Relaxed surfaces of MgTi4C2N3 (R-3m)

Miller indices refer to the conventional cell with roughly a = 3.0 Å, c = 37.5 Å. A slab's termination, or an adsorbate's site, needn't be the most stable one. Unless it was free, the lattice is the bulk crystal's, which may come from another functional.

A (1 0 -1 10) slab (8 C, 4 Mg, 12 N and 16 Ti atoms), relaxed in r2SCAN:
40
Lattice="3.0245 0 0 0 15.2052 0 0 0 21.2439" pbc="T T F"
C 0 0.076 7.39
Mg 1.512 4.711 7.387
N 0 6.321 7.351
C 0 9.283 7.389
N 0 12.29 7.426
Ti 1.512 1.637 7.509
N 0 3.061 7.452
Ti 1.512 7.657 7.517
Ti 1.512 10.741 7.486
Ti 1.512 13.796 7.544
C 1.512 1.615 9.538
Ti 0 3.177 9.519
N 1.512 7.763 9.478
C 1.512 10.749 9.525
N 1.512 13.78 9.53
Ti 0 0.1 9.582
N 1.512 4.592 9.612
Mg 0 6.173 9.552
Ti 0 9.226 9.57
Ti 0 12.253 9.579
N 0 9.274 11.632
N 0 0.087 11.714
Ti 1.512 1.613 11.665
C 0 3.118 11.719
Ti 1.512 4.641 11.674
Mg 1.512 7.694 11.692
Ti 1.512 10.69 11.724
C 0 12.251 11.706
Ti 1.512 13.767 11.662
N 0 6.103 11.766
Ti 0 0.071 13.7
Ti 0 6.209 13.726
Ti 0 12.229 13.735
N 1.512 1.576 13.818
Ti 0 3.126 13.758
N 1.512 10.806 13.792
C 1.512 4.584 13.855
N 1.512 7.546 13.893
Mg 0 9.155 13.857
C 1.512 13.79 13.854

A (1 0 -1 10) slab with H added as an adsorbate (16 C, 1 H, 8 Mg, 24 N and 32 Ti atoms), relaxed in r2SCAN with the first 40 atoms held:
81
Lattice="6.049 0 0 0 15.2052 0 0 0 21.2439" pbc="T T F"
C 0 0.076 6.14
C 3.024 0.076 6.14
Mg 1.512 4.711 6.137
Mg 4.537 4.711 6.137
N 0 6.321 6.101
N 3.024 6.321 6.101
C 0 9.283 6.139
C 3.024 9.283 6.139
N 0 3.061 6.202
N 3.024 3.061 6.202
Ti 1.512 10.741 6.236
Ti 4.537 10.741 6.236
N 0 12.29 6.176
N 3.024 12.29 6.176
Ti 1.512 1.637 6.259
Ti 4.537 1.637 6.259
Ti 1.512 7.657 6.267
Ti 4.537 7.657 6.267
Ti 1.512 13.796 6.294
Ti 4.537 13.796 6.294
N 1.512 7.763 8.228
N 4.537 7.763 8.228
Ti 0 0.1 8.332
Ti 3.024 0.1 8.332
C 1.512 1.615 8.288
C 4.537 1.615 8.288
Ti 0 3.177 8.269
Ti 3.024 3.177 8.269
Mg 0 6.173 8.302
Mg 3.024 6.173 8.302
Ti 0 9.226 8.32
Ti 3.024 9.226 8.32
C 1.512 10.749 8.275
C 4.537 10.749 8.275
Ti 0 12.253 8.329
Ti 3.024 12.253 8.329
N 1.512 13.78 8.28
N 4.537 13.78 8.28
N 1.512 4.592 8.362
N 4.537 4.592 8.362
Ti 1.512 1.608 10.407
Ti 4.537 1.606 10.406
Ti 1.512 4.618 10.422
Ti 4.537 4.604 10.392
Mg 1.512 7.705 10.436
Mg 4.537 7.694 10.45
N 0.006 9.261 10.398
N 3.019 9.261 10.398
Ti 1.512 13.764 10.408
Ti 4.537 13.764 10.41
N 0 0.082 10.464
N 3.024 0.082 10.464
C 3.026 3.113 10.467
C 6.048 3.113 10.467
N 0.009 6.111 10.539
N 3.016 6.11 10.539
Ti 1.512 10.697 10.464
Ti 4.537 10.702 10.457
C 3.025 12.251 10.454
C 6.048 12.251 10.454
Ti 3.026 0.06 12.449
Ti 6.048 0.06 12.449
Ti 0.008 3.083 12.501
Ti 3.017 3.082 12.501
Ti 3.091 6.112 12.465
Ti 5.983 6.112 12.465
Ti 0.003 12.23 12.483
Ti 3.022 12.229 12.483
N 1.512 1.591 12.575
N 4.537 1.589 12.58
C 1.512 4.595 12.628
C 4.537 4.6 12.615
Mg 3.058 9.197 12.583
Mg 6.015 9.197 12.583
N 1.512 10.824 12.55
N 4.537 10.813 12.552
C 1.512 13.798 12.608
C 4.537 13.798 12.607
N 4.537 7.528 12.658
N 1.512 7.643 12.798
H 1.513 7.606 13.827

A (1 0 -1 10) slab with H added as an adsorbate (16 C, 1 H, 8 Mg, 24 N and 32 Ti atoms), relaxed in r2SCAN with the first 40 atoms held:
81
Lattice="6.049 0 0 0 15.2052 0 0 0 21.2439" pbc="T T F"
C 0 0.076 6.14
C 3.024 0.076 6.14
Mg 1.512 4.711 6.137
Mg 4.537 4.711 6.137
N 0 6.321 6.101
N 3.024 6.321 6.101
C 0 9.283 6.139
C 3.024 9.283 6.139
N 0 3.061 6.202
N 3.024 3.061 6.202
Ti 1.512 10.741 6.236
Ti 4.537 10.741 6.236
N 0 12.29 6.176
N 3.024 12.29 6.176
Ti 1.512 1.637 6.259
Ti 4.537 1.637 6.259
Ti 1.512 7.657 6.267
Ti 4.537 7.657 6.267
Ti 1.512 13.796 6.294
Ti 4.537 13.796 6.294
N 1.512 7.763 8.228
N 4.537 7.763 8.228
Ti 0 0.1 8.332
Ti 3.024 0.1 8.332
C 1.512 1.615 8.288
C 4.537 1.615 8.288
Ti 0 3.177 8.269
Ti 3.024 3.177 8.269
Mg 0 6.173 8.302
Mg 3.024 6.173 8.302
Ti 0 9.226 8.32
Ti 3.024 9.226 8.32
C 1.512 10.749 8.275
C 4.537 10.749 8.275
Ti 0 12.253 8.329
Ti 3.024 12.253 8.329
N 1.512 13.78 8.28
N 4.537 13.78 8.28
N 1.512 4.592 8.362
N 4.537 4.592 8.362
Ti 1.512 1.595 10.402
Ti 4.537 1.604 10.412
Ti 1.512 4.62 10.419
Ti 4.537 4.618 10.403
Mg 1.512 7.707 10.419
Mg 4.537 7.7 10.437
N 0 9.27 10.383
N 3.025 9.27 10.383
Ti 1.512 13.759 10.409
Ti 4.537 13.761 10.412
N 0 0.076 10.464
N 3.025 0.076 10.464
C 3.031 3.118 10.475
C 6.043 3.118 10.475
N 3.028 6.1 10.519
N 6.046 6.1 10.519
Ti 1.512 10.692 10.459
Ti 4.537 10.694 10.457
C 0 12.247 10.454
C 3.024 12.247 10.454
Ti 3.029 0.046 12.449
Ti 6.045 0.046 12.449
Ti 0.035 3.064 12.492
Ti 2.99 3.064 12.492
Ti 0.026 6.228 12.451
Ti 2.998 6.228 12.451
N 1.512 10.802 12.548
Ti 0.001 12.215 12.482
Ti 3.023 12.215 12.482
N 1.512 1.585 12.587
N 4.537 1.562 12.571
C 1.512 4.582 12.609
N 4.537 7.549 12.648
N 1.512 7.551 12.619
Mg 3.032 9.173 12.595
Mg 6.041 9.173 12.595
N 4.537 10.806 12.552
C 1.512 13.785 12.613
C 4.537 13.785 12.6
C 4.537 4.58 12.708
H 4.537 4.929 13.77

A (1 0 -1 10) slab with Cl added as an adsorbate (16 C, 1 Cl, 8 Mg, 24 N and 32 Ti atoms), relaxed in r2SCAN with the first 40 atoms held:
81
Lattice="6.049 0 0 0 15.2052 0 0 0 21.2439" pbc="T T F"
C 0 0.076 6.14
C 3.024 0.076 6.14
Mg 1.512 4.711 6.137
Mg 4.537 4.711 6.137
N 0 6.321 6.101
N 3.024 6.321 6.101
C 0 9.283 6.139
C 3.024 9.283 6.139
N 0 3.061 6.202
N 3.024 3.061 6.202
Ti 1.512 10.741 6.236
Ti 4.537 10.741 6.236
N 0 12.29 6.176
N 3.024 12.29 6.176
Ti 1.512 1.637 6.259
Ti 4.537 1.637 6.259
Ti 1.512 7.657 6.267
Ti 4.537 7.657 6.267
Ti 1.512 13.796 6.294
Ti 4.537 13.796 6.294
N 1.512 7.763 8.228
N 4.537 7.763 8.228
Ti 0 0.1 8.332
Ti 3.024 0.1 8.332
C 1.512 1.615 8.288
C 4.537 1.615 8.288
Ti 0 3.177 8.269
Ti 3.024 3.177 8.269
Mg 0 6.173 8.302
Mg 3.024 6.173 8.302
Ti 0 9.226 8.32
Ti 3.024 9.226 8.32
C 1.512 10.749 8.275
C 4.537 10.749 8.275
Ti 0 12.253 8.329
Ti 3.024 12.253 8.329
N 1.512 13.78 8.28
N 4.537 13.78 8.28
N 1.512 4.592 8.362
N 4.537 4.592 8.362
Ti 1.497 1.591 10.434
Ti 4.552 1.591 10.434
Ti 1.511 4.64 10.423
Ti 4.538 4.64 10.423
Mg 1.513 7.694 10.443
Mg 4.536 7.694 10.443
N 0 9.275 10.378
N 3.024 9.275 10.378
C 3.024 12.255 10.448
Ti 1.496 13.79 10.428
Ti 4.553 13.79 10.428
N 0 0.09 10.453
N 3.024 0.088 10.465
C 0 3.116 10.472
C 3.024 3.117 10.461
N 0 6.101 10.515
N 3.024 6.102 10.514
Ti 1.511 10.694 10.474
Ti 4.538 10.694 10.474
C 0 12.255 10.456
Ti 3.024 0.078 12.458
N 1.534 1.587 12.528
N 4.515 1.587 12.528
Ti 0 3.127 12.52
Ti 3.024 3.118 12.498
Ti 0 6.211 12.477
Ti 3.024 6.209 12.476
N 1.513 10.808 12.534
N 4.536 10.808 12.534
Ti 0 12.223 12.488
Ti 3.024 12.238 12.479
C 1.512 4.583 12.598
C 4.537 4.583 12.598
N 1.512 7.546 12.637
N 4.537 7.546 12.637
Mg 0 9.154 12.611
Mg 3.024 9.157 12.61
C 1.518 13.781 12.591
C 4.531 13.781 12.591
Ti 0 0.064 12.756
Cl 0 0.325 15.05

A (1 0 -1 10) slab with Cl added as an adsorbate (16 C, 1 Cl, 8 Mg, 24 N and 32 Ti atoms), relaxed in r2SCAN with the first 40 atoms held:
81
Lattice="6.049 0 0 0 15.2052 0 0 0 21.2439" pbc="T T F"
C 0 0.076 6.14
C 3.024 0.076 6.14
Mg 1.512 4.711 6.137
Mg 4.537 4.711 6.137
N 0 6.321 6.101
N 3.024 6.321 6.101
C 0 9.283 6.139
C 3.024 9.283 6.139
N 0 3.061 6.202
N 3.024 3.061 6.202
Ti 1.512 10.741 6.236
Ti 4.537 10.741 6.236
N 0 12.29 6.176
N 3.024 12.29 6.176
Ti 1.512 1.637 6.259
Ti 4.537 1.637 6.259
Ti 1.512 7.657 6.267
Ti 4.537 7.657 6.267
Ti 1.512 13.796 6.294
Ti 4.537 13.796 6.294
N 1.512 7.763 8.228
N 4.537 7.763 8.228
Ti 0 0.1 8.332
Ti 3.024 0.1 8.332
C 1.512 1.615 8.288
C 4.537 1.615 8.288
Ti 0 3.177 8.269
Ti 3.024 3.177 8.269
Mg 0 6.173 8.302
Mg 3.024 6.173 8.302
Ti 0 9.226 8.32
Ti 3.024 9.226 8.32
C 1.512 10.749 8.275
C 4.537 10.749 8.275
Ti 0 12.253 8.329
Ti 3.024 12.253 8.329
N 1.512 13.78 8.28
N 4.537 13.78 8.28
N 1.512 4.592 8.362
N 4.537 4.592 8.362
Ti 1.512 1.613 10.409
Ti 4.537 1.611 10.41
Ti 1.512 4.649 10.42
Ti 4.537 4.653 10.43
N 3.029 9.282 10.368
N 6.045 9.282 10.368
C 3.03 12.255 10.45
C 6.043 12.255 10.45
Ti 1.512 13.778 10.401
Ti 4.537 13.766 10.411
N 0 0.092 10.456
N 3.024 0.092 10.456
C 0.002 3.118 10.463
C 3.023 3.118 10.463
N 3.031 6.099 10.51
N 6.043 6.099 10.51
Mg 1.512 7.705 10.461
Mg 4.537 7.716 10.495
Ti 4.537 10.647 10.525
Ti 1.512 10.666 10.511
Ti 0.001 0.078 12.445
Ti 3.024 0.078 12.445
Ti 0 3.13 12.507
Ti 3.024 3.13 12.507
Ti 0.006 6.212 12.481
Ti 3.018 6.212 12.481
N 1.512 10.883 12.458
Ti 0.003 12.242 12.486
Ti 3.022 12.242 12.486
N 1.512 1.571 12.56
N 4.537 1.572 12.557
C 1.512 4.566 12.599
C 4.537 4.56 12.588
N 1.512 7.476 12.579
N 4.537 10.824 12.561
C 1.512 13.802 12.592
C 4.537 13.806 12.583
N 4.537 7.525 12.704
Mg 0.05 9.147 12.954
Mg 2.974 9.147 12.954
Cl 1.512 9.334 15.008

A (1 0 -1 10) slab (16 C, 8 Mg, 24 N and 32 Ti atoms), relaxed in HSE06+D4 with the first 40 atoms held:
80
Lattice="6.049 0 0 0 15.2052 0 0 0 21.2439" pbc="T T F"
C 0 0.076 6.14
C 3.024 0.076 6.14
Mg 1.512 4.711 6.137
Mg 4.537 4.711 6.137
N 0 6.321 6.101
N 3.024 6.321 6.101
C 0 9.283 6.139
C 3.024 9.283 6.139
N 0 3.061 6.202
N 3.024 3.061 6.202
Ti 1.512 10.741 6.236
Ti 4.537 10.741 6.236
N 0 12.29 6.176
N 3.024 12.29 6.176
Ti 1.512 1.637 6.259
Ti 4.537 1.637 6.259
Ti 1.512 7.657 6.267
Ti 4.537 7.657 6.267
Ti 1.512 13.796 6.294
Ti 4.537 13.796 6.294
N 1.512 7.763 8.228
N 4.537 7.763 8.228
Ti 0 0.1 8.332
Ti 3.024 0.1 8.332
C 1.512 1.615 8.288
C 4.537 1.615 8.288
Ti 0 3.177 8.269
Ti 3.024 3.177 8.269
Mg 0 6.173 8.302
Mg 3.024 6.173 8.302
Ti 0 9.226 8.32
Ti 3.024 9.226 8.32
C 1.512 10.749 8.275
C 4.537 10.749 8.275
Ti 0 12.253 8.329
Ti 3.024 12.253 8.329
N 1.512 13.78 8.28
N 4.537 13.78 8.28
N 1.512 4.592 8.362
N 4.537 4.592 8.362
N 0 9.282 10.344
N 3.024 9.282 10.344
N 0 0.091 10.424
N 3.024 0.091 10.424
Ti 1.512 1.602 10.378
Ti 4.537 1.602 10.378
C 0 3.112 10.43
C 3.024 3.112 10.43
Ti 1.512 4.633 10.386
Ti 4.537 4.633 10.386
Mg 1.512 7.69 10.403
Mg 4.537 7.69 10.403
Ti 1.512 10.704 10.443
Ti 4.537 10.704 10.443
C 0 12.252 10.416
C 3.024 12.252 10.416
Ti 1.512 13.772 10.363
Ti 4.537 13.772 10.363
N 0 6.084 10.483
N 3.024 6.084 10.483
Ti 0 0.064 12.385
Ti 3.024 0.064 12.385
Ti 0 3.121 12.447
Ti 3.024 3.121 12.447
Ti 0 6.201 12.416
Ti 3.024 6.201 12.416
Ti 0 12.242 12.423
Ti 3.024 12.242 12.423
N 1.512 1.57 12.503
N 4.537 1.57 12.503
C 1.512 4.566 12.542
C 4.537 4.566 12.542
Mg 0 9.15 12.535
Mg 3.024 9.15 12.535
N 1.512 10.823 12.476
N 4.537 10.823 12.476
C 1.512 13.793 12.541
C 4.537 13.793 12.541
N 1.512 7.522 12.579
N 4.537 7.522 12.579

A (1 0 -1 10) slab with H added as an adsorbate (16 C, 1 H, 8 Mg, 24 N and 32 Ti atoms), relaxed in HSE06+D4 with the first 40 atoms held:
81
Lattice="6.049 0 0 0 15.2052 0 0 0 21.2439" pbc="T T F"
C 0 0.076 6.14
C 3.024 0.076 6.14
Mg 1.512 4.711 6.137
Mg 4.537 4.711 6.137
N 0 6.321 6.101
N 3.024 6.321 6.101
C 0 9.283 6.139
C 3.024 9.283 6.139
N 0 3.061 6.202
N 3.024 3.061 6.202
Ti 1.512 10.741 6.236
Ti 4.537 10.741 6.236
N 0 12.29 6.176
N 3.024 12.29 6.176
Ti 1.512 1.637 6.259
Ti 4.537 1.637 6.259
Ti 1.512 7.657 6.267
Ti 4.537 7.657 6.267
Ti 1.512 13.796 6.294
Ti 4.537 13.796 6.294
N 1.512 7.763 8.228
N 4.537 7.763 8.228
Ti 0 0.1 8.332
Ti 3.024 0.1 8.332
C 1.512 1.615 8.288
C 4.537 1.615 8.288
Ti 0 3.177 8.269
Ti 3.024 3.177 8.269
Mg 0 6.173 8.302
Mg 3.024 6.173 8.302
Ti 0 9.226 8.32
Ti 3.024 9.226 8.32
C 1.512 10.749 8.275
C 4.537 10.749 8.275
Ti 0 12.253 8.329
Ti 3.024 12.253 8.329
N 1.512 13.78 8.28
N 4.537 13.78 8.28
N 1.512 4.592 8.362
N 4.537 4.592 8.362
N 0 0.083 10.427
N 3.024 0.083 10.427
Ti 1.512 1.604 10.371
Ti 4.537 1.602 10.37
C 3.025 3.106 10.429
C 6.048 3.107 10.429
Ti 1.512 4.608 10.385
Ti 4.537 4.59 10.358
Mg 1.512 7.702 10.408
Mg 4.537 7.69 10.411
N 0.005 9.27 10.359
N 3.019 9.27 10.359
Ti 1.512 10.711 10.43
Ti 4.537 10.715 10.423
C -0.001 12.253 10.417
C 3.025 12.253 10.417
Ti 1.512 13.763 10.367
Ti 4.537 13.762 10.368
N 0.01 6.093 10.507
N 3.015 6.092 10.507
Ti 3.026 0.055 12.384
Ti 6.047 0.055 12.384
Ti 0.01 3.073 12.438
Ti 3.015 3.073 12.438
Ti 3.095 6.095 12.404
Ti 5.978 6.095 12.404
Ti 0.004 12.239 12.422
Ti 3.021 12.239 12.422
N 1.512 1.585 12.51
N 4.537 1.583 12.516
C 4.537 4.585 12.548
Mg 3.06 9.196 12.512
Mg 6.013 9.196 12.512
N 1.512 10.842 12.488
N 4.537 10.828 12.489
C 1.512 13.801 12.541
C 4.537 13.801 12.541
C 1.512 4.576 12.567
N 4.537 7.499 12.598
N 1.512 7.628 12.72
H 1.513 7.6 13.745

A (1 0 -1 10) slab with Cl added as an adsorbate (16 C, 1 Cl, 8 Mg, 24 N and 32 Ti atoms), relaxed in HSE06+D4 with the first 40 atoms held:
81
Lattice="6.049 0 0 0 15.2052 0 0 0 21.2439" pbc="T T F"
C 0 0.076 6.14
C 3.024 0.076 6.14
Mg 1.512 4.711 6.137
Mg 4.537 4.711 6.137
N 0 6.321 6.101
N 3.024 6.321 6.101
C 0 9.283 6.139
C 3.024 9.283 6.139
N 0 3.061 6.202
N 3.024 3.061 6.202
Ti 1.512 10.741 6.236
Ti 4.537 10.741 6.236
N 0 12.29 6.176
N 3.024 12.29 6.176
Ti 1.512 1.637 6.259
Ti 4.537 1.637 6.259
Ti 1.512 7.657 6.267
Ti 4.537 7.657 6.267
Ti 1.512 13.796 6.294
Ti 4.537 13.796 6.294
N 1.512 7.763 8.228
N 4.537 7.763 8.228
Ti 0 0.1 8.332
Ti 3.024 0.1 8.332
C 1.512 1.615 8.288
C 4.537 1.615 8.288
Ti 0 3.177 8.269
Ti 3.024 3.177 8.269
Mg 0 6.173 8.302
Mg 3.024 6.173 8.302
Ti 0 9.226 8.32
Ti 3.024 9.226 8.32
C 1.512 10.749 8.275
C 4.537 10.749 8.275
Ti 0 12.253 8.329
Ti 3.024 12.253 8.329
N 1.512 13.78 8.28
N 4.537 13.78 8.28
N 1.512 4.592 8.362
N 4.537 4.592 8.362
N 0 9.286 10.341
N 3.024 9.285 10.341
N 0 0.095 10.425
N 3.024 0.092 10.422
Ti 1.498 1.584 10.398
Ti 4.551 1.584 10.398
C 0 3.113 10.434
C 3.024 3.115 10.421
Ti 1.511 4.634 10.387
Ti 4.538 4.634 10.387
Mg 1.513 7.691 10.406
Mg 4.536 7.691 10.406
Ti 1.511 10.706 10.449
Ti 4.538 10.706 10.449
C 0 12.255 10.416
C 3.024 12.255 10.409
Ti 1.498 13.795 10.373
Ti 4.551 13.795 10.373
N 0 6.085 10.482
N 3.024 6.086 10.482
Ti 3.024 0.072 12.391
Ti 3.024 3.111 12.435
Ti 0 6.206 12.417
Ti 3.024 6.202 12.416
Ti 0 12.243 12.424
Ti 3.024 12.257 12.417
N 1.541 1.588 12.459
N 4.508 1.588 12.459
Ti 0 3.127 12.46
C 1.51 4.568 12.533
C 4.539 4.568 12.533
Mg 0 9.153 12.543
Mg 3.024 9.155 12.542
N 1.512 10.826 12.467
N 4.537 10.826 12.467
C 1.52 13.785 12.528
C 4.529 13.785 12.528
Ti 0 0.061 12.644
N 1.512 7.524 12.575
N 4.537 7.524 12.575
Cl 0 0.357 14.936
